Relaxed structures from a DFT study of these cases:
- a 2-atom Ta cluster on bare α-Al2O3(0001)
- a single Ta adatom on bare α-Al2O3(0001)
- a 3-atom Ta cluster on bare α-Al2O3(0001)
- a 4-atom Ta cluster on bare α-Al2O3(0001)
- a 5-atom Ta cluster on bare α-Al2O3(0001)
- a 6-atom Ta cluster on bare α-Al2O3(0001)

They can include metastable forms and reference structures, such as a clean host or a free molecule. Learned potentials proposed many of the starting structures, and made any amorphous part.

A slab (Al56O84Ta2, net moment 2 μB), relaxed in r2SCAN+rVV10 with the first 35 atoms held:
142
Lattice="12.5758 0 0 -6.2879 10.891 0 0 0 25.3" pbc="T T F"
Al 0.001 0 2
Al 8.085 1.556 2
Al 3.594 3.112 2
Al -0.897 4.668 2
Al 7.187 6.224 2
Al 2.696 7.78 2
Al -1.796 9.336 2
O 11.002 0.59 2.137
O 1.299 1.069 2.137
O 3.871 1.453 2.137
O 6.511 2.146 2.137
O 9.383 2.625 2.137
O -0.621 3.009 2.137
O 2.019 3.702 2.137
O 4.892 4.181 2.137
O 7.464 4.565 2.137
O -2.472 5.258 2.137
O 0.401 5.737 2.137
O 2.972 6.121 2.137
O 5.612 6.814 2.137
O -4.091 7.293 2.137
O -1.519 7.677 2.137
O 1.121 8.369 2.137
O 3.994 8.848 2.137
O 6.565 9.233 2.137
O -3.37 9.925 2.137
O -0.498 10.404 2.137
O 2.074 10.789 2.137
Al 5.39 1.038 3.002
Al 0.899 2.593 3.002
Al 8.984 4.149 3.002
Al 4.492 5.705 3.002
Al 0.001 7.261 3.002
Al -4.49 8.817 3.002
Al 3.594 10.373 3.002
Al 2.688 0.521 3.284
Al 10.786 2.074 3.286
Al 6.29 3.638 3.284
Al 1.795 5.187 3.284
Al -2.695 6.739 3.287
Al 5.392 8.3 3.286
Al 0.901 9.847 3.274
O 4.275 0.061 4.275
O 6.791 0.579 4.281
O 9.607 0.935 4.274
O -0.202 1.619 4.276
O 2.321 2.114 4.298
O 5.098 2.493 4.292
O 7.85 3.162 4.305
O 10.376 3.669 4.291
O 0.614 4.036 4.279
O 3.38 4.734 4.277
O 5.896 5.228 4.285
O 8.689 5.594 4.291
O -1.119 6.283 4.284
O 1.398 6.781 4.265
O 4.21 7.157 4.273
O 6.97 7.84 4.288
O -3.101 8.333 4.274
O -0.298 8.726 4.28
O 2.483 9.405 4.266
O 5 9.895 4.284
O -4.778 10.268 4.284
Al 2.7 7.777 5.143
Al 0.007 0.008 5.189
Al 8.124 1.545 5.168
Al 3.589 3.145 5.197
Al -0.893 4.655 5.191
Al 7.183 6.226 5.192
Al -1.827 9.315 5.165
Al 5.375 1.048 5.489
Al 0.9 2.589 5.597
Al 8.98 4.157 5.604
Al 4.497 5.717 5.595
Al -0.013 7.236 5.606
Al -4.508 8.812 5.599
Al 3.628 10.367 5.613
O 8.357 0.12 6.428
O 0.21 5.613 6.447
O 1.313 8.264 6.39
O 11.2 0.494 6.455
O 1.125 0.974 6.49
O 3.946 1.623 6.541
O 9.166 2.518 6.482
O -0.611 3.207 6.488
O 2.207 3.581 6.488
O 4.703 4.097 6.481
O 7.464 4.765 6.503
O -2.301 5.152 6.5
O 2.978 6.328 6.457
O 5.783 6.71 6.493
O 8.303 7.2 6.499
O -1.515 7.915 6.467
O 3.79 8.742 6.468
O 6.565 9.441 6.494
O -3.201 9.805 6.471
O -0.68 10.366 6.464
O 6.586 1.953 6.615
Al 0.914 9.827 7.228
Al 2.676 0.501 7.516
Al 10.785 2.056 7.495
Al 6.275 3.666 7.544
Al 1.773 5.216 7.478
Al -2.657 6.749 7.521
Al 5.356 8.329 7.509
Al 2.679 7.764 7.714
Al 8.133 1.531 7.802
Al 3.582 3.149 7.808
Al -0.888 4.708 7.785
Al 7.189 6.246 7.773
Al -1.801 9.315 7.758
Al 6.247 10.882 7.781
Al 5.383 1.091 8.141
O 1.525 6.703 8.539
O -0.201 8.897 8.518
O 6.936 0.389 8.645
O 9.633 1.079 8.6
O -0.401 1.522 8.646
O 2.466 2.007 8.627
O 5.109 2.715 8.624
O 7.701 3.069 8.639
O -2.015 3.566 8.626
O 0.628 4.257 8.633
O 3.182 4.675 8.638
O 8.712 5.816 8.644
O -1.237 6.249 8.639
O 4.178 7.387 8.634
O 6.772 7.762 8.646
O 2.281 9.368 8.551
O 5.104 9.801 8.629
O -4.784 10.47 8.641
O -2.147 10.863 8.573
O 6.061 5.15 8.657
O -2.909 8.239 8.654
Al 0.892 2.597 8.774
Al 8.988 4.155 8.793
Al 4.481 5.736 8.814
Al -4.495 8.816 8.795
Al 0.049 7.25 9.289
Al 3.623 10.398 9.312
Ta 1.043 9.696 10.127
Ta 2.604 9.868 11.899

A slab (Al56O84Ta2, net moment 2 μB), relaxed in PBEsol with the first 35 atoms held:
142
Lattice="12.5758 0 0 -6.2879 10.891 0 0 0 25.3" pbc="T T F"
Al 0.001 0 2
Al 8.085 1.556 2
Al 3.594 3.112 2
Al -0.897 4.668 2
Al 7.187 6.224 2
Al 2.696 7.78 2
Al -1.796 9.336 2
O 11.002 0.59 2.137
O 1.299 1.069 2.137
O 3.871 1.453 2.137
O 6.511 2.146 2.137
O 9.383 2.625 2.137
O -0.621 3.009 2.137
O 2.019 3.702 2.137
O 4.892 4.181 2.137
O 7.464 4.565 2.137
O -2.472 5.258 2.137
O 0.401 5.737 2.137
O 2.972 6.121 2.137
O 5.612 6.814 2.137
O -4.091 7.293 2.137
O -1.519 7.677 2.137
O 1.121 8.369 2.137
O 3.994 8.848 2.137
O 6.565 9.233 2.137
O -3.37 9.925 2.137
O -0.498 10.404 2.137
O 2.074 10.789 2.137
Al 5.39 1.038 3.002
Al 0.899 2.593 3.002
Al 8.984 4.149 3.002
Al 4.492 5.705 3.002
Al 0.001 7.261 3.002
Al -4.49 8.817 3.002
Al 3.594 10.373 3.002
Al 2.691 0.52 3.297
Al 10.784 2.074 3.296
Al 6.289 3.637 3.299
Al 1.797 5.182 3.291
Al -2.696 6.74 3.3
Al 5.394 8.3 3.294
Al 0.897 9.852 3.286
O 4.274 0.059 4.293
O 6.786 0.571 4.291
O 9.609 0.941 4.277
O -0.204 1.623 4.285
O 2.316 2.112 4.299
O 5.104 2.486 4.293
O 7.852 3.171 4.315
O 10.377 3.67 4.299
O 0.614 4.04 4.289
O 3.377 4.733 4.287
O 5.894 5.229 4.3
O 8.69 5.6 4.305
O -1.12 6.286 4.303
O 1.39 6.776 4.263
O 4.214 7.153 4.27
O 6.971 7.844 4.298
O -3.098 8.329 4.293
O -0.299 8.721 4.293
O 2.481 9.406 4.267
O 5.002 9.896 4.29
O -4.773 10.268 4.294
Al 2.696 7.773 5.097
Al 0.01 0.009 5.199
Al 8.113 1.552 5.184
Al 3.598 3.13 5.201
Al -0.894 4.655 5.198
Al 7.177 6.231 5.21
Al -1.823 9.32 5.194
Al 5.378 1.048 5.538
Al 0.901 2.583 5.603
Al 8.974 4.159 5.618
Al 4.496 5.703 5.634
Al -0.019 7.241 5.616
Al -4.501 8.816 5.609
Al 3.63 10.381 5.616
O 8.367 0.137 6.412
O 2.95 6.341 6.447
O 1.297 8.269 6.403
O 3.82 8.724 6.445
O 11.206 0.496 6.469
O 1.128 0.974 6.506
O 3.925 1.629 6.542
O 9.177 2.531 6.509
O -0.604 3.213 6.511
O 2.202 3.577 6.494
O 4.706 4.069 6.475
O 7.454 4.775 6.526
O -2.299 5.155 6.513
O 0.23 5.63 6.489
O 5.765 6.727 6.519
O 8.292 7.212 6.534
O -1.501 7.91 6.52
O 6.573 9.438 6.512
O -3.196 9.798 6.504
O -0.679 10.332 6.502
O 6.604 1.967 6.619
Al 0.926 9.876 7.276
Al 2.694 0.503 7.534
Al 10.783 2.05 7.526
Al 1.82 5.175 7.462
Al -2.682 6.744 7.536
Al 5.36 8.327 7.519
Al 6.258 3.674 7.57
Al 2.682 7.797 7.603
Al 8.136 1.527 7.829
Al 3.606 3.151 7.816
Al -0.883 4.69 7.794
Al 7.14 6.233 7.814
Al -1.766 9.306 7.82
Al 6.255 10.884 7.802
Al 5.42 1.074 8.318
O 2.292 9.397 8.421
O 9.647 1.075 8.636
O 3.208 4.695 8.613
O 1.575 6.716 8.632
O 5.109 9.783 8.636
O -2.148 10.854 8.624
O 6.981 0.361 8.662
O -0.395 1.525 8.677
O 2.487 2.008 8.656
O 5.113 2.719 8.681
O 7.685 3.068 8.674
O -2.006 3.56 8.659
O 0.648 4.285 8.662
O 6.005 5.157 8.687
O 8.689 5.824 8.673
O -1.277 6.211 8.667
O 6.727 7.757 8.688
O -2.898 8.226 8.701
Al -4.504 8.802 8.743
O -0.16 8.874 8.704
O -4.776 10.473 8.666
Al 0.907 2.606 8.758
Al 8.985 4.155 8.776
O 4.021 7.38 8.776
Al 4.467 5.699 9.281
Al 3.615 10.362 9.33
Al -0.028 7.183 9.353
Ta 1.292 9.377 10.231
Ta 2.461 7.266 10.45

A slab (Al56O84Ta2, net moment 2 μB), relaxed in rev-vdW-DF2 with the first 35 atoms held:
142
Lattice="12.5758 0 0 -6.2879 10.891 0 0 0 25.3" pbc="T T F"
Al 0.001 0 2
Al 8.085 1.556 2
Al 3.594 3.112 2
Al -0.897 4.668 2
Al 7.187 6.224 2
Al 2.696 7.78 2
Al -1.796 9.336 2
O 11.002 0.59 2.137
O 1.299 1.069 2.137
O 3.871 1.453 2.137
O 6.511 2.146 2.137
O 9.383 2.625 2.137
O -0.621 3.009 2.137
O 2.019 3.702 2.137
O 4.892 4.181 2.137
O 7.464 4.565 2.137
O -2.472 5.258 2.137
O 0.401 5.737 2.137
O 2.972 6.121 2.137
O 5.612 6.814 2.137
O -4.091 7.293 2.137
O -1.519 7.677 2.137
O 1.121 8.369 2.137
O 3.994 8.848 2.137
O 6.565 9.233 2.137
O -3.37 9.925 2.137
O -0.498 10.404 2.137
O 2.074 10.789 2.137
Al 5.39 1.038 3.002
Al 0.899 2.593 3.002
Al 8.984 4.149 3.002
Al 4.492 5.705 3.002
Al 0.001 7.261 3.002
Al -4.49 8.817 3.002
Al 3.594 10.373 3.002
Al 2.692 0.52 3.305
Al 10.784 2.074 3.303
Al 6.288 3.636 3.307
Al 1.797 5.182 3.299
Al -2.696 6.74 3.308
Al 5.394 8.3 3.302
Al 0.896 9.853 3.294
O 4.275 0.06 4.305
O 6.787 0.57 4.303
O 9.607 0.94 4.287
O -0.206 1.621 4.295
O 2.315 2.112 4.308
O 5.104 2.488 4.304
O 7.852 3.17 4.322
O 10.378 3.669 4.306
O 0.613 4.042 4.299
O 3.376 4.734 4.296
O 5.894 5.23 4.308
O 8.691 5.601 4.312
O -1.12 6.285 4.312
O 1.392 6.775 4.274
O 4.213 7.155 4.282
O 6.969 7.843 4.307
O -3.095 8.329 4.303
O -0.298 8.721 4.303
O 2.48 9.404 4.278
O 5.002 9.895 4.3
O -4.773 10.268 4.303
Al 2.695 7.773 5.113
Al 0.011 0.007 5.21
Al 8.112 1.553 5.196
Al 3.597 3.129 5.211
Al -0.896 4.654 5.209
Al 7.179 6.231 5.219
Al -1.821 9.322 5.206
Al 5.379 1.049 5.565
Al 0.9 2.584 5.623
Al 8.974 4.158 5.636
Al 4.497 5.704 5.649
Al -0.02 7.24 5.631
Al -4.5 8.816 5.629
Al 3.63 10.381 5.631
O 8.367 0.133 6.433
O 1.295 8.267 6.429
O 11.204 0.498 6.488
O 1.129 0.969 6.521
O 9.181 2.529 6.523
O -0.609 3.215 6.526
O 2.201 3.582 6.509
O 4.708 4.07 6.494
O 7.451 4.776 6.539
O -2.298 5.157 6.527
O 0.232 5.631 6.51
O 2.952 6.34 6.471
O 5.763 6.73 6.54
O 8.294 7.206 6.548
O -1.502 7.906 6.541
O 3.818 8.727 6.471
O 6.569 9.438 6.527
O -3.192 9.802 6.521
O -0.675 10.327 6.523
O 3.916 1.632 6.558
O 6.613 1.977 6.633
Al 0.929 9.874 7.301
Al 2.691 0.504 7.545
Al 10.783 2.054 7.541
Al 1.817 5.174 7.482
Al 5.364 8.33 7.538
Al 6.262 3.673 7.58
Al -2.686 6.74 7.551
Al 2.683 7.794 7.632
Al 8.138 1.533 7.846
Al 3.601 3.152 7.833
Al -0.887 4.687 7.814
Al 7.144 6.233 7.833
Al -1.768 9.304 7.841
Al 6.256 10.885 7.822
Al 5.419 1.074 8.422
O 2.292 9.393 8.463
O 3.208 4.695 8.639
O 6.987 0.368 8.694
O 9.647 1.078 8.658
O -0.39 1.528 8.702
O 2.483 2.011 8.684
O 5.109 2.728 8.709
O 7.689 3.07 8.704
O -2.011 3.563 8.688
O 0.644 4.28 8.691
O 6.009 5.157 8.707
O 8.688 5.818 8.702
O -1.28 6.209 8.69
O 1.568 6.72 8.666
O 6.734 7.757 8.717
O -2.904 8.227 8.728
O -0.168 8.873 8.742
O 5.109 9.785 8.662
O -4.777 10.471 8.694
O -2.153 10.851 8.657
O 4.022 7.369 8.812
Al 0.908 2.607 8.861
Al 8.985 4.154 8.879
Al -4.504 8.805 8.852
Al 4.474 5.687 9.317
Al -0.041 7.179 9.389
Al 3.621 10.372 9.366
Ta 1.289 9.378 10.286
Ta 2.458 7.252 10.5

A slab (Al56O84Ta2, net moment 2 μB), relaxed in PBEsol with the first 35 atoms held:
142
Lattice="12.5758 0 0 -6.2879 10.891 0 0 0 25.3" pbc="T T F"
Al 0.001 0 2
Al 8.085 1.556 2
Al 3.594 3.112 2
Al -0.897 4.668 2
Al 7.187 6.224 2
Al 2.696 7.78 2
Al -1.796 9.336 2
O 11.002 0.59 2.137
O 1.299 1.069 2.137
O 3.871 1.453 2.137
O 6.511 2.146 2.137
O 9.383 2.625 2.137
O -0.621 3.009 2.137
O 2.019 3.702 2.137
O 4.892 4.181 2.137
O 7.464 4.565 2.137
O -2.472 5.258 2.137
O 0.401 5.737 2.137
O 2.972 6.121 2.137
O 5.612 6.814 2.137
O -4.091 7.293 2.137
O -1.519 7.677 2.137
O 1.121 8.369 2.137
O 3.994 8.848 2.137
O 6.565 9.233 2.137
O -3.37 9.925 2.137
O -0.498 10.404 2.137
O 2.074 10.789 2.137
Al 5.39 1.038 3.002
Al 0.899 2.593 3.002
Al 8.984 4.149 3.002
Al 4.492 5.705 3.002
Al 0.001 7.261 3.002
Al -4.49 8.817 3.002
Al 3.594 10.373 3.002
Al 2.688 0.521 3.295
Al 10.786 2.074 3.298
Al 6.29 3.637 3.295
Al 1.795 5.187 3.296
Al -2.694 6.739 3.298
Al 5.392 8.3 3.298
Al 0.901 9.847 3.286
O 4.273 0.061 4.285
O 6.79 0.576 4.288
O 9.609 0.937 4.282
O -0.203 1.621 4.285
O 2.32 2.112 4.307
O 5.1 2.494 4.299
O 7.851 3.165 4.314
O 10.377 3.669 4.302
O 0.617 4.036 4.288
O 3.379 4.735 4.287
O 5.895 5.226 4.295
O 8.692 5.595 4.301
O -1.121 6.284 4.294
O 1.398 6.779 4.274
O 4.212 7.156 4.281
O 6.968 7.841 4.298
O -3.103 8.331 4.284
O -0.297 8.725 4.289
O 2.482 9.406 4.274
O 5.001 9.893 4.293
O -4.777 10.268 4.295
Al 0.005 0.009 5.204
Al 8.121 1.547 5.181
Al 3.59 3.143 5.211
Al -0.891 4.656 5.203
Al 7.183 6.225 5.205
Al 2.7 7.779 5.156
Al -1.827 9.314 5.178
Al 5.377 1.048 5.502
Al 0.899 2.588 5.608
Al 8.983 4.157 5.617
Al 4.496 5.716 5.606
Al -0.013 7.236 5.619
Al -4.51 8.813 5.611
Al 3.627 10.368 5.627
O 8.359 0.126 6.44
O 1.31 8.263 6.408
O 11.2 0.494 6.472
O 1.125 0.977 6.512
O 9.172 2.521 6.504
O -0.608 3.205 6.512
O 2.205 3.579 6.508
O 4.705 4.096 6.5
O 7.468 4.765 6.521
O -2.301 5.153 6.523
O 0.211 5.612 6.463
O 2.978 6.326 6.477
O 5.779 6.708 6.515
O 8.304 7.204 6.521
O -1.514 7.915 6.488
O 3.789 8.74 6.483
O 6.564 9.439 6.517
O -3.204 9.805 6.493
O -0.681 10.363 6.486
O 3.946 1.621 6.558
O 6.591 1.957 6.623
Al 0.919 9.832 7.253
Al 2.675 0.5 7.543
Al 10.783 2.052 7.527
Al 1.775 5.213 7.5
Al -2.656 6.75 7.548
Al 5.351 8.331 7.537
Al 6.278 3.661 7.567
Al 2.675 7.772 7.74
Al 8.138 1.529 7.826
Al 3.586 3.147 7.833
Al -0.886 4.706 7.81
Al 7.189 6.245 7.798
Al -1.802 9.314 7.785
Al 6.241 10.881 7.811
Al 5.378 1.089 8.159
O 9.636 1.076 8.638
O 1.533 6.697 8.57
O -0.205 8.889 8.564
O 2.265 9.38 8.559
O -2.153 10.86 8.609
O 6.938 0.393 8.667
O -0.409 1.519 8.683
O 2.476 2 8.661
Al 0.893 2.596 8.745
O 5.114 2.716 8.657
O 7.693 3.064 8.669
O -2.006 3.56 8.66
O 0.631 4.268 8.667
O 3.174 4.67 8.669
O 6.07 5.142 8.689
O 8.714 5.826 8.678
O -1.24 6.246 8.675
O 4.173 7.399 8.67
O 6.758 7.756 8.68
O -2.903 8.233 8.69
O 5.098 9.799 8.66
O -4.786 10.479 8.675
Al 8.989 4.155 8.775
Al 4.483 5.737 8.79
Al -4.498 8.814 8.773
Al 0.058 7.238 9.316
Al 3.611 10.385 9.364
Ta 1.022 9.716 10.149
Ta 2.584 9.623 11.884

A slab (Al56O84Ta2, net moment 2 μB), relaxed in rev-vdW-DF2 with the first 35 atoms held:
142
Lattice="12.5758 0 0 -6.2879 10.891 0 0 0 25.3" pbc="T T F"
Al 0.001 0 2
Al 8.085 1.556 2
Al 3.594 3.112 2
Al -0.897 4.668 2
Al 7.187 6.224 2
Al 2.696 7.78 2
Al -1.796 9.336 2
O 11.002 0.59 2.137
O 1.299 1.069 2.137
O 3.871 1.453 2.137
O 6.511 2.146 2.137
O 9.383 2.625 2.137
O -0.621 3.009 2.137
O 2.019 3.702 2.137
O 4.892 4.181 2.137
O 7.464 4.565 2.137
O -2.472 5.258 2.137
O 0.401 5.737 2.137
O 2.972 6.121 2.137
O 5.612 6.814 2.137
O -4.091 7.293 2.137
O -1.519 7.677 2.137
O 1.121 8.369 2.137
O 3.994 8.848 2.137
O 6.565 9.233 2.137
O -3.37 9.925 2.137
O -0.498 10.404 2.137
O 2.074 10.789 2.137
Al 5.39 1.038 3.002
Al 0.899 2.593 3.002
Al 8.984 4.149 3.002
Al 4.492 5.705 3.002
Al 0.001 7.261 3.002
Al -4.49 8.817 3.002
Al 3.594 10.373 3.002
Al 2.688 0.521 3.304
Al 10.787 2.074 3.305
Al 6.29 3.638 3.304
Al 1.795 5.186 3.303
Al -2.695 6.739 3.306
Al 5.392 8.3 3.306
Al 0.901 9.847 3.294
O 4.273 0.062 4.295
O 6.792 0.575 4.301
O 9.609 0.936 4.291
O -0.204 1.619 4.294
O 2.321 2.112 4.317
O 5.101 2.494 4.312
O 7.848 3.163 4.325
O 10.376 3.667 4.309
O 0.616 4.037 4.298
O 3.378 4.735 4.296
O 5.896 5.227 4.304
O 8.691 5.595 4.309
O -1.121 6.284 4.303
O 1.398 6.779 4.284
O 4.212 7.158 4.292
O 6.969 7.841 4.307
O -3.1 8.33 4.293
O -0.297 8.726 4.299
O 2.481 9.405 4.285
O 5.001 9.892 4.303
O -4.776 10.269 4.302
Al 0.007 0.007 5.213
Al 8.124 1.545 5.192
Al 3.589 3.145 5.222
Al -0.894 4.655 5.213
Al 7.183 6.226 5.215
Al 2.699 7.777 5.168
Al -1.826 9.316 5.19
Al 5.376 1.048 5.524
Al 0.899 2.589 5.63
Al 8.979 4.157 5.636
Al 4.497 5.718 5.627
Al -0.014 7.236 5.633
Al -4.508 8.812 5.631
Al 3.628 10.367 5.641
O 1.311 8.264 6.429
O 8.358 0.12 6.463
O 11.198 0.496 6.493
O 1.127 0.971 6.527
O 9.17 2.519 6.519
O -0.616 3.207 6.526
O 2.206 3.585 6.525
O 4.706 4.096 6.517
O 7.461 4.765 6.538
O -2.301 5.154 6.535
O 0.212 5.613 6.484
O 2.975 6.327 6.495
O 5.783 6.715 6.532
O 8.307 7.198 6.536
O -1.515 7.912 6.507
O 3.793 8.741 6.507
O 6.563 9.439 6.531
O -3.201 9.808 6.508
O -0.678 10.36 6.503
O 3.94 1.623 6.578
O 6.588 1.958 6.654
Al 0.917 9.827 7.278
Al 10.784 2.057 7.538
Al 1.774 5.216 7.521
Al 2.676 0.5 7.556
Al 6.276 3.667 7.584
Al -2.659 6.746 7.562
Al 5.358 8.33 7.553
Al 8.137 1.532 7.847
Al -0.889 4.705 7.828
Al 7.19 6.247 7.818
Al 2.679 7.767 7.763
Al -1.8 9.313 7.806
Al 6.249 10.882 7.827
Al 3.581 3.152 7.851
Al 5.383 1.093 8.218
O 1.528 6.702 8.601
O -0.201 8.892 8.592
O 2.28 9.374 8.608
O -2.152 10.86 8.636
O 6.943 0.391 8.703
O 9.637 1.083 8.659
O -0.403 1.521 8.708
O 2.471 2.005 8.689
O 5.108 2.725 8.688
O 7.697 3.067 8.701
O -2.011 3.563 8.689
O 0.627 4.263 8.696
O 3.176 4.674 8.701
O 6.066 5.149 8.718
O 8.711 5.82 8.706
O -1.245 6.242 8.696
O 4.178 7.393 8.699
O 6.769 7.759 8.709
O -2.905 8.236 8.718
O 5.109 9.8 8.687
O -4.783 10.476 8.703
Al 0.894 2.598 8.861
Al 8.989 4.155 8.879
Al 4.481 5.736 8.896
Al -4.494 8.817 8.881
Al 0.046 7.234 9.362
Al 3.627 10.399 9.388
Ta 1.038 9.707 10.201
Ta 2.604 9.833 11.968

A slab (Al56O84Ta3, net moment 1 μB), relaxed in r2SCAN+rVV10 with the first 35 atoms held:
143
Lattice="12.5758 0 0 -6.2879 10.891 0 0 0 25.3" pbc="T T F"
Al 0.001 0 2
Al 8.085 1.556 2
Al 3.594 3.112 2
Al -0.897 4.668 2
Al 7.187 6.224 2
Al 2.696 7.78 2
Al -1.796 9.336 2
O 11.002 0.59 2.137
O 1.299 1.069 2.137
O 3.871 1.453 2.137
O 6.511 2.146 2.137
O 9.383 2.625 2.137
O -0.621 3.009 2.137
O 2.019 3.702 2.137
O 4.892 4.181 2.137
O 7.464 4.565 2.137
O -2.472 5.258 2.137
O 0.401 5.737 2.137
O 2.972 6.121 2.137
O 5.612 6.814 2.137
O -4.091 7.293 2.137
O -1.519 7.677 2.137
O 1.121 8.369 2.137
O 3.994 8.848 2.137
O 6.565 9.233 2.137
O -3.37 9.925 2.137
O -0.498 10.404 2.137
O 2.074 10.789 2.137
Al 5.39 1.038 3.002
Al 0.899 2.593 3.002
Al 8.984 4.149 3.002
Al 4.492 5.705 3.002
Al 0.001 7.261 3.002
Al -4.49 8.817 3.002
Al 3.594 10.373 3.002
Al 2.696 0.516 3.28
Al 10.78 2.073 3.287
Al 6.291 3.631 3.28
Al 1.795 5.186 3.278
Al -2.694 6.742 3.285
Al 5.391 8.299 3.282
Al 0.897 9.858 3.285
O 4.275 0.059 4.275
O 6.793 0.559 4.283
O 9.589 0.939 4.295
O -0.218 1.619 4.29
O 2.295 2.113 4.261
O 5.11 2.486 4.26
O 7.876 3.179 4.286
O 10.384 3.668 4.287
O 0.606 4.05 4.287
O 3.378 4.735 4.261
O 5.9 5.232 4.28
O 8.698 5.602 4.287
O -1.112 6.279 4.291
O 1.397 6.79 4.284
O 4.211 7.163 4.276
O 6.976 7.844 4.28
O -3.083 8.334 4.283
O -0.288 8.705 4.28
O 2.47 9.399 4.291
O 4.991 9.898 4.285
O -4.78 10.263 4.278
Al 3.598 3.107 5.106
Al 8.077 1.561 5.191
Al -0.907 4.656 5.189
Al 7.19 6.235 5.18
Al 2.706 7.783 5.169
Al -1.793 9.34 5.175
Al -6.285 10.885 5.179
Al 5.394 1.025 5.613
Al 0.892 2.576 5.607
Al 8.989 4.151 5.582
Al 4.506 5.714 5.598
Al -0.006 7.27 5.562
Al -4.491 8.808 5.583
Al 3.585 10.386 5.599
O 3.861 1.667 6.429
O 2.203 3.592 6.425
O 4.709 4.065 6.416
O 2.971 6.353 6.424
O -0.687 10.283 6.449
O 8.357 0.116 6.498
O 11.176 0.488 6.484
O 1.129 0.955 6.466
O 6.694 2.05 6.454
O 9.195 2.563 6.529
O -0.594 3.24 6.501
O 7.471 4.773 6.485
O -2.299 5.131 6.497
O 0.226 5.649 6.498
O 5.802 6.7 6.473
O 8.299 7.196 6.487
O -1.491 7.858 6.503
O 1.257 8.23 6.539
O 3.797 8.761 6.472
O 6.581 9.434 6.489
O -3.197 9.797 6.467
Al 1.825 5.198 7.318
Al 2.717 0.502 7.442
Al 6.284 3.641 7.382
Al 10.794 2.073 7.504
Al -2.695 6.725 7.492
Al 5.387 8.297 7.477
Al 0.863 9.896 7.518
Al 3.587 3.095 7.625
Al 0.015 0.023 7.765
Al 8.027 1.553 7.801
Al -0.837 4.631 7.806
Al 7.152 6.211 7.778
Al 2.709 7.786 7.764
Al -1.792 9.351 7.762
O 5.129 2.692 8.543
O 3.228 4.705 8.453
O 6.869 0.481 8.631
O 9.582 1.15 8.642
O -0.371 1.547 8.613
O 2.507 1.998 8.614
O 5.984 5.088 8.639
O 8.691 5.79 8.622
O -1.264 6.17 8.623
O 1.603 6.623 8.648
Al 0.02 7.275 8.563
O 4.223 7.372 8.591
O 6.779 7.737 8.645
O -2.914 8.22 8.617
O -0.286 8.933 8.643
O 2.288 9.313 8.63
O 5.169 9.799 8.618
O -4.753 10.48 8.635
O -2.187 10.881 8.569
O 7.643 3.105 8.657
O -1.981 3.556 8.666
Al 9.001 4.129 8.683
O 0.758 4.221 8.694
Al -4.491 8.81 8.742
Al 3.591 10.382 8.785
Al 4.506 5.818 9.242
Al 5.327 0.964 9.312
Al 0.883 2.525 9.256
Ta 2.396 4.54 10.344
Ta 5.054 3.419 10.454
Ta 3.026 2.159 10.794
